Relaxed structures: amorphous Sn76Mg24 oxide

A learned potential made each cell by melting and quenching, and DFT then relaxed it at 0 K.

A cell of the glass, with its volume free (Mg9O65Sn28), relaxed in r2SCAN+rVV10:
102
Lattice="10.778 0 0 0 10.778 0 0 0 10.778" pbc="T T T"
O 3.196 0.023 0.007
O 10.388 7.539 0.263
O 7.628 6.097 0.393
Sn 9.783 10.54 0.49
O 1.529 5.279 0.603
O 5.298 7.945 0.608
O 0.348 1.511 0.707
O 1.06 9.789 0.927
O 8.537 1.33 0.984
O 5.631 0.856 1.292
O 3.295 2.349 1.276
Sn 5.164 5.882 1.272
O 8.44 3.823 1.45
Sn 6.885 2.463 1.46
Mg 3.476 8.608 1.458
Sn 2.046 0.774 1.629
Sn 7.014 8.416 1.652
Sn 9.942 2.568 1.854
O 5.703 4.006 1.949
Sn 8.23 5.643 2.326
O 1.942 7.598 2.314
Sn 0.011 8.281 2.333
O 8.736 7.599 2.4
O 9.682 10.011 2.396
O 3.746 5.534 2.546
Sn 1.678 5.55 2.562
O 0.196 3.988 2.676
O 6.411 6.58 2.675
Mg 3.885 3.495 2.78
O 3.373 10.54 2.845
O 6.755 9.66 3.129
Sn 5.298 0.348 3.284
O 4.334 8.232 3.264
O 1.246 1.287 3.426
O 6.849 1.856 3.436
O 10.746 6.446 3.386
O 9.687 2.039 3.869
O 2.321 4.142 3.961
O 8.508 4.918 4.1
O 0.789 9.166 4.072
O 4.231 2.077 4.156
Mg 4.826 6.52 4.238
Sn 2.668 8.479 4.332
Mg 10.307 10.671 4.311
Sn 0.688 3.094 4.489
Mg 2.659 0.805 4.816
Sn 8.056 1.865 5.061
Sn 9.66 6.191 5.134
O 2.957 6.691 5.072
O 8.412 10.719 5.102
O 5.574 10.543 5.176
O 5.54 4.86 5.296
Sn 7.15 9.167 5.313
O 6.267 7.374 5.399
O 8.964 8.13 5.455
O 3.025 9.873 5.743
Sn 4.818 3.104 5.842
O 1.372 1.892 5.911
O 0.136 4.538 5.883
O 0.373 6.979 6.254
O 6.571 2.185 6.354
Mg 1.936 5.752 6.405
O 10.589 10.444 6.476
O 9.286 2.412 6.591
O 8.443 5.466 6.666
O 3.915 1.471 6.766
O 3.139 3.977 6.759
Sn 6.422 6.004 6.864
Sn 10.38 8.579 7.049
Sn 4.6 10.327 7.022
O 6.412 9.435 7.268
Sn 2.237 2.313 7.683
Sn 9.733 4.223 7.687
O 4.595 6.474 7.685
Sn 10.258 0.991 7.936
O 5.738 4.026 7.937
O 1.677 0.536 8.326
O 8.866 8.528 8.311
Sn 6.92 2.248 8.419
O 0.329 2.841 8.401
O 2.055 5.559 8.471
O 3.822 9.326 8.53
O 8.314 0.817 8.58
Sn 3.89 4.79 8.57
O 0.965 8.25 8.552
O 7.049 6.572 8.754
Mg 7.474 9.858 8.831
O 5.541 0.777 8.89
O 8.247 3.685 8.925
O 10.141 5.801 9.016
O 3.378 2.913 9.268
Mg 4.56 7.653 9.341
Sn 2.017 9.683 9.503
O 10.475 10.427 9.465
Mg 6.806 4.831 9.724
Sn 8.762 7.154 9.758
Sn 1.156 6.597 9.947
O 4.871 5.529 10.166
O 6.177 2.868 10.344
O 2.757 7.886 10.411
Sn 4.438 1.607 10.477
O 7.992 9.16 10.767

A cell of the glass, with its volume free (Mg9O65Sn28), relaxed in r2SCAN+rVV10:
102
Lattice="10.8072 0 0 0 10.8072 0 0 0 10.8072" pbc="T T T"
O 6.638 5.191 0.344
Mg 4.091 5.443 0.333
Sn 2.087 2.835 0.352
Sn 7.401 3.265 0.419
O 0.978 7.946 0.406
Sn 0.863 10.098 0.424
O 5.93 10.396 0.476
O 8.508 1.61 0.691
O 1.022 1.239 0.826
O 0.249 3.746 0.965
Sn 7.557 6.846 1.129
Sn 7.911 10.539 1.148
Mg 4.811 2.204 1.223
O 9.247 5.703 1.209
Mg 3.958 10.356 1.182
O 3.563 3.747 1.293
Mg 10.215 1.916 1.596
O 3.793 6.98 1.671
O 10.013 10.506 1.684
O 8.078 8.63 1.935
O 1.946 9.767 2.144
O 6.442 2.965 2.157
Sn 1.891 7.563 2.152
O 4.166 0.904 2.638
Sn 10.367 4.842 2.631
O 1.457 5.646 2.675
O 6.545 6.756 2.893
O 7.21 0.338 2.977
O 9.296 3.015 3.044
O 0.088 7.985 3.004
O 5.442 9.111 3.069
Sn 0.121 9.974 3.443
Sn 4.65 7.273 3.54
O 0.62 1.083 3.734
Sn 7.518 2.264 3.729
Sn 7.38 8.6 3.865
Mg 2.633 1.318 3.952
O 2.736 7.833 3.952
Sn 5.272 0.024 4.128
O 0.627 3.806 4.108
O 9.353 5.974 4.057
O 4.163 5.465 4.324
Sn 2.191 4.974 4.535
O 9.213 9.217 4.463
O 3.157 3.127 4.579
O 6.978 4.16 4.628
O 5.804 1.867 4.811
Sn 10.39 2.378 4.985
Sn 5.029 3.73 4.959
Sn 10.397 7.576 4.979
O 3.483 10.682 5.039
O 8.737 1.284 5.061
O 0.873 9.275 5.248
O 7.182 7.242 5.37
O 6.674 9.943 5.37
O 1.04 6.305 5.463
O 4.59 8.04 5.517
Sn 8.142 5.501 5.677
Sn 2.806 8.914 5.799
O 9.378 3.826 6.037
O 0.948 1.834 6.401
Mg 6.113 8.368 6.615
Mg 8.185 10.803 6.565
O 9.525 6.811 6.666
O 4.939 4.312 6.834
O 2.297 4.745 6.909
O 9.838 9.561 7.085
Mg 0.389 5.736 7.249
O 2.597 7.541 7.389
O 2.214 10.106 7.489
O 7.044 2.203 7.593
O 7.62 4.964 7.605
Sn 0.337 0.152 7.686
O 9.442 1.233 7.79
O 3.733 2.033 7.859
Sn 1.734 3.045 7.904
Sn 8.831 3.153 7.923
Sn 3.819 5.881 7.853
O 5.499 6.998 7.885
O 7.462 8.925 7.918
O 10.73 4.061 8.305
Sn 5.423 2.979 8.377
O 4.996 10.13 8.385
Sn 9.343 8.316 8.607
O 0.181 6.933 8.842
Sn 3.346 0.327 8.929
O 1.416 1.31 8.98
Sn 6.729 6.006 9.127
O 5.017 4.797 9.263
Sn 1.866 7.951 9.316
O 0.203 9.607 9.374
O 2.377 3.907 9.558
Sn 6.375 9.384 9.591
O 3.141 6.49 9.699
O 8.55 6.759 9.706
O 8.624 3.864 9.808
Mg 10.086 5.211 10.136
O 8.337 9.658 10.169
O 5.884 2.437 10.268
O 2.766 9.609 10.252
O 6.187 7.576 10.496
O 3.541 1.227 10.769

A cell of the glass, with its volume free (Mg9O65Sn28), relaxed in r2SCAN+rVV10:
102
Lattice="10.8918 0 0 0 10.8918 0 0 0 10.8918" pbc="T T T"
O 2.262 7.565 0.048
Mg 5.95 0.095 0.157
O 2.542 4.399 0.161
O 1.586 1.345 0.319
O 6.779 1.937 0.351
O 5.566 5.433 0.415
Mg 3.503 6.1 0.406
Sn 5.461 3.398 0.569
Mg 8.56 8.608 0.819
Sn 10.253 4.712 0.9
Mg 0.711 7.934 1.083
Sn 3.036 0.27 1.192
O 6.739 7.58 1.217
O 9.853 0.995 1.262
O 4.046 2.22 1.315
O 7.422 10.151 1.272
O 8.587 3.666 1.448
O 9.86 6.582 1.48
Sn 2.293 3.171 1.694
O 1.468 9.819 1.67
O 4.749 10.409 1.801
O 4.06 6.678 2.184
O 0.439 3.717 2.28
O 5.96 4.032 2.535
Sn 5.981 6.148 2.489
Sn 6.228 9.477 2.638
O 2.16 1.43 2.816
Mg 10.793 1.54 2.895
O 9.893 8.871 2.857
O 0.973 7.175 2.977
O 2.979 4.382 3.159
O 7.848 5.705 3.242
Sn 7.77 3.579 3.388
Sn 9.562 6.97 3.429
Sn 0.904 9.19 3.643
Sn 2.764 6.421 3.693
O 6.086 7.835 3.712
O 9.657 2.686 4.083
O 2.875 8.437 4.094
O 0.6 0.153 4.283
O 7.173 1.821 4.305
O 6.59 10.216 4.525
O 10.041 5.556 4.707
Sn 2.425 1.068 4.824
O 4.25 2.252 4.906
Mg 0.235 4.002 4.893
O 4.408 5.768 4.88
O 3.939 10.605 5.004
Sn 3.324 4.029 5.225
O 1.742 5.464 5.233
O 8.763 7.743 5.179
O 1.691 2.823 5.277
Sn 5.667 0.936 5.512
O 7.691 4.002 5.46
Sn 6.884 8.43 5.533
O 0.985 8.761 5.793
Sn 8.74 2.219 5.856
Sn 8.532 5.73 6.038
O 6.709 6.445 5.961
Sn 3.194 8.941 6.019
O 5.058 8.302 6.434
O 1.937 0.292 6.657
O 9.657 0.541 6.688
O 10.031 3.533 6.699
O 7.204 1.475 6.943
Mg 1.118 6.355 6.924
Sn 4.929 6.187 6.966
O 3.006 7.097 7.044
O 4.05 4.319 7.102
O 7.06 9.527 7.164
Sn 0.305 10.119 7.163
O 4.778 0.809 7.455
O 9.717 6.104 7.578
O 9.611 9.197 7.959
O 3.306 9.505 8.015
Sn 8.269 10.757 8.107
O 1.212 4.829 8.212
Mg 5.393 9.732 8.269
O 6.34 5.943 8.392
O 0.908 7.791 8.37
Sn 2.943 0.619 8.535
O 2.19 2.384 8.507
Mg 6.09 2.023 8.563
Sn 10.224 4.151 8.623
Sn 2.999 4.094 8.964
O 1.089 10.595 9.036
O 8.345 3.232 9.091
Sn 9.946 7.562 9.132
Sn 2.857 7.806 9.087
O 6.661 0.134 9.256
O 3.717 5.966 9.276
O 9.388 0.613 9.634
O 4.839 3.192 9.561
O 4.95 8.304 9.631
O 8.11 7.835 9.887
O 10.16 5.718 10.029
Sn 6.327 6.946 10.077
O 3.955 0.11 10.242
O 10.575 3.205 10.455
Sn 8.749 2.171 10.814
O 10.346 8.914 10.8
Sn 0.097 10.879 10.8

A cell of the glass, with its volume free (Mg8O64Sn28), relaxed in r2SCAN+rVV10:
100
Lattice="10.7646 0 0 0 10.7646 0 0 0 10.7646" pbc="T T T"
O 8.686 9.29 0.07
Sn 3.475 8.29 0.179
O 7.774 1.214 0.442
Sn 0.753 6.962 0.449
O 0.7 4.933 0.806
Sn 9.457 4.505 1.077
O 4.094 4.566 1.141
O 3.357 10.037 1.087
O 0.409 10.388 1.143
O 7.479 6.619 1.195
O 4.981 1.461 1.289
O 4.728 7.326 1.528
O 2.366 2.714 1.579
O 7.624 3.785 1.565
O 6.24 9.691 1.623
O 10.191 7.622 1.74
O 2.254 7.485 1.756
Sn 9.526 9.528 1.954
O 10.061 2.851 2.122
Mg 8.159 1.908 2.225
Mg 1.803 9.506 2.435
Sn 4.463 2.837 2.54
Sn 3.574 5.953 2.535
Sn 6.476 7.828 2.467
Mg 4.678 10.598 2.572
O 8.905 0.3 3.016
Sn 0.989 3.165 3.039
O 9.305 5.41 2.95
O 1.736 5.115 3.156
Sn 7.46 4.678 3.326
O 8.219 8.481 3.357
O 0.122 9.32 3.524
O 6.147 6.113 3.646
O 6.609 2.742 3.688
Mg 9.763 7.203 3.703
O 4.202 4.351 3.783
O 4.119 1.353 3.851
O 3.131 9.713 3.931
O 1.211 1.362 3.954
O 5.741 8.825 4.209
O 3.37 6.784 4.368
Sn 10.345 0.188 4.553
O 9.206 1.845 4.936
O 0.587 3.934 4.986
Sn 1.649 5.69 5.115
Sn 2.803 0.643 5.201
O 8.183 4.176 5.201
O 0.275 7.099 5.216
Sn 4.012 8.52 5.332
Sn 7.49 9.058 5.333
Mg 4.734 5.431 5.391
Sn 7.125 2.262 5.617
O 8.205 7.151 5.565
O 6.855 0.269 5.68
O 9.316 9.775 5.939
O 1.125 10.309 5.879
Sn 9.953 3.197 6.21
O 5.017 7.107 6.409
O 4.148 10.283 6.396
O 2.954 2.12 6.527
O 6.111 4.579 6.609
O 2.902 5.152 6.558
O 2.512 7.995 6.636
Sn 7.879 5.595 6.691
Sn 0.546 8.478 6.743
O 0.226 1.783 7.104
O 5.598 2.092 7.051
O 9.655 4.894 7.213
O 6.57 9.001 7.217
O 8.376 2.38 7.317
Sn 5.763 0.108 7.527
Mg 9.383 0.287 7.637
O 0.773 6.711 7.983
Sn 1.885 2.17 8.145
Sn 2.762 6.503 8.123
Sn 5.244 3.7 8.311
Sn 5.695 7.457 8.256
O 10.477 9.461 8.274
O 7.487 6.487 8.489
O 7.53 0.32 8.662
O 4.615 5.613 8.676
Mg 10.541 5.097 8.881
O 1.344 3.882 9.031
O 3.895 8.096 8.984
O 9.978 1.067 9.414
O 3.668 2.86 9.412
O 5.083 0.012 9.466
O 2.074 0.687 9.465
Sn 8.272 2.216 9.499
O 6.681 3.398 9.53
O 6.4 8.37 9.937
Sn 0.451 10.36 9.94
O 9.397 3.807 9.982
O 2.476 6.134 10.189
O 9.823 6.395 10.18
O 1.5 8.564 10.197
Sn 8.131 7.389 10.297
Sn 6.804 10.37 10.547
Mg 3.741 0.915 10.601
Sn 2.489 4.095 10.728

A cell of the glass, with its volume free (Mg9O63Sn27), relaxed in r2SCAN+rVV10:
99
Lattice="10.7923 0 0 0 10.7923 0 0 0 10.7923" pbc="T T T"
Sn 8.37 5.597 0.035
O 3.84 2.138 0.107
O 4.428 4.638 0.117
O 4.588 10.019 0.118
O 10.271 5.519 0.215
O 0.073 0.868 0.4
Sn 6.793 10.247 0.787
Sn 3.089 0.448 0.946
O 1.465 3.861 1.059
O 4.381 7.093 1.119
O 6.624 1.407 1.161
Sn 10.606 9.826 1.235
O 7.042 6.386 1.255
O 1.453 7.007 1.467
O 1.865 9.674 1.618
O 6.285 3.834 1.712
O 8.674 10.202 1.653
Sn 0.348 2.39 2.013
Sn 5.136 5.446 1.98
Mg 4.446 8.81 2.084
O 6.376 8.932 2.234
O 2.293 1.674 2.331
O 9.203 3.091 2.255
O 4.33 0.011 2.463
Sn 1.649 5.384 2.533
Sn 7.271 2.457 2.849
Sn 7.416 7.356 2.992
O 3.506 5.189 3.112
O 9.088 6.216 3.127
O 10.564 8.95 3.082
O 10.739 0.908 3.308
Sn 1.742 8.567 3.377
O 0.57 4.004 3.468
Mg 9.14 10.37 3.601
O 5.902 6.279 3.69
Sn 3.977 1.298 3.926
O 5.462 2.569 3.872
O 3.643 8.193 3.851
O 7.782 0.927 4.075
O 1.141 6.739 4.136
Sn 9.547 4.483 4.18
O 7.705 3.866 4.272
Mg 9.951 7.481 4.34
O 8.154 8.648 4.388
Mg 4.174 6.466 4.778
O 2.085 10.091 4.757
O 4.946 10.652 5.036
Sn 0.944 0.955 5.121
O 2.589 2.047 5.101
Mg 6.102 3.931 5.326
Mg 6.588 9.583 5.285
O 9.902 0.078 5.491
O 10.021 2.854 5.51
O 4.46 4.718 5.642
O 9.876 5.852 5.707
Sn 8.418 1.54 5.909
O 10.791 8.362 5.887
Sn 3.764 9.434 6.047
O 5.398 8.025 6.091
O 2.859 6.643 6.447
O 6.857 2.599 6.534
Sn 0.897 6.644 6.501
O 7.632 10.575 6.685
Sn 9.409 9.446 6.793
O 1.296 4.588 6.868
O 7.122 5.315 7.088
O 0.875 1.355 7.164
Sn 3.344 4.728 7.188
O 8.131 8.035 7.342
O 2.423 9.191 7.446
Sn 10.754 3.227 7.497
Mg 8.967 6.191 7.554
Sn 6.217 7.029 7.745
O 4.767 10.387 7.719
O 9.083 1.93 7.879
Sn 7.578 3.477 8.196
Mg 6.482 0.275 8.293
O 9.375 4.445 8.271
O 10.783 6.941 8.309
O 3.388 3.208 8.411
O 4.751 5.673 8.367
O 10.073 10 8.591
Sn 0.5 0.71 9.091
O 6.298 2.078 9.071
Sn 3.624 9.508 9.08
O 5.152 8.025 9.169
O 0.735 2.719 9.378
O 7.873 6.8 9.355
Mg 8.709 8.616 9.438
O 2.189 5.494 9.67
O 7.348 9.983 9.744
O 2.263 0.099 9.831
O 2.525 7.995 9.925
Sn 3.975 6.549 10.03
Sn 2.508 3.539 10.145
O 7.329 4.083 10.12
Sn 0.759 6.911 10.244
O 10.214 8.387 10.739
Sn 5.717 2.908 10.769

A cell of the glass, with its volume free (Mg9O65Sn28), relaxed in r2SCAN+rVV10:
102
Lattice="10.7732 0 0 0 10.7732 0 0 0 10.7732" pbc="T T T"
Sn 8.433 2.526 0.311
Mg 3.099 3.34 0.347
Sn 9.994 10.122 0.275
O 2.296 1.523 0.405
O 9.347 5.704 0.534
Sn 1.751 8.1 0.648
O 10.405 8.246 0.848
O 5.357 0.908 0.943
O 6.552 7.176 0.939
Sn 8.531 7.397 1.194
Sn 0.294 4.911 1.255
Mg 6.496 10.052 1.375
Mg 3.539 0.3 1.525
O 10.085 3.078 1.598
O 8.352 9.433 1.658
O 4.586 3.431 1.753
O 7.478 3.648 1.783
O 4.251 6.275 1.829
O 7.727 1.091 1.921
Mg 0.934 1.959 1.866
O 1.318 6.594 1.987
O 2.412 9.43 1.994
O 1.993 3.946 2.058
O 10.608 10.761 2.28
Sn 5.981 2.19 2.449
O 5.327 9.078 2.663
Sn 5.811 7.11 2.853
Sn 3.731 4.759 3.017
O 10.19 5.178 3.077
O 7.906 6.95 3.134
O 2.021 1.198 3.244
Sn 8.79 0.083 3.343
O 4.635 0.836 3.301
Sn 8.847 3.544 3.322
Sn 1.324 10.083 3.582
Sn 0.799 6.339 4.04
O 9.659 1.849 4.064
O 5.444 5.545 4.071
O 6.832 2.669 4.226
O 2.739 5.8 4.493
O 1.313 8.24 4.53
O 9.289 9.228 4.495
Sn 5.146 9.862 4.534
O 7.094 10.754 4.532
O 3.937 3.425 4.608
Sn 3.345 1.488 4.797
O 3 10.206 4.832
O 6.287 8.165 4.893
O 8.414 4.443 5.025
Sn 8.135 7.5 5.085
O 0.717 4.712 5.33
Mg 6.427 4.333 5.363
O 9.965 6.775 5.371
O 0.577 10.73 5.441
O 4.073 8.23 5.587
Mg 0.015 1.853 5.832
O 4.953 0.683 5.89
O 2.022 2.361 6.008
Sn 2.627 4.307 6.009
Sn 6.924 1.261 6.185
Sn 9.771 4.989 6.328
O 7.044 6.131 6.298
Sn 2.281 8.82 6.332
Sn 9.806 9.873 6.393
O 8.925 0.853 6.512
Sn 5.19 6.891 6.552
O 6.481 3.066 6.965
O 4.459 4.953 6.953
O 8.408 8.494 6.957
O 10.069 3.203 7.08
O 0.397 8.586 7.204
O 3.004 7.205 7.616
O 1.715 4.542 7.824
O 2.824 10.001 7.822
O 6.6 0.078 7.896
O 9.739 5.862 8.101
O 5.629 8.039 8.178
O 0.957 1.514 8.437
Sn 5.472 3.731 8.621
Sn 7.347 9.031 8.638
Sn 10.163 7.723 8.748
Sn 0.235 3.284 8.828
Mg 3.914 8.701 8.908
O 4.26 2.105 8.954
O 9.433 9.636 9.042
Sn 2.484 5.89 9.093
Sn 2.305 0.477 9.386
O 6.432 5.244 9.406
Mg 8.351 5.425 9.532
Sn 5.615 0.743 9.668
O 9.247 3.671 9.667
O 8.326 7.476 9.703
O 0.91 6.966 9.788
O 6.781 2.402 9.881
O 3.924 4.712 9.865
O 3.963 10.311 10.09
O 1.256 4.285 10.317
O 3.372 7.395 10.333
O 1.153 9.786 10.288
O 6.7 9.899 10.269
O 9.756 1.179 10.532
Mg 5.148 6.127 10.763
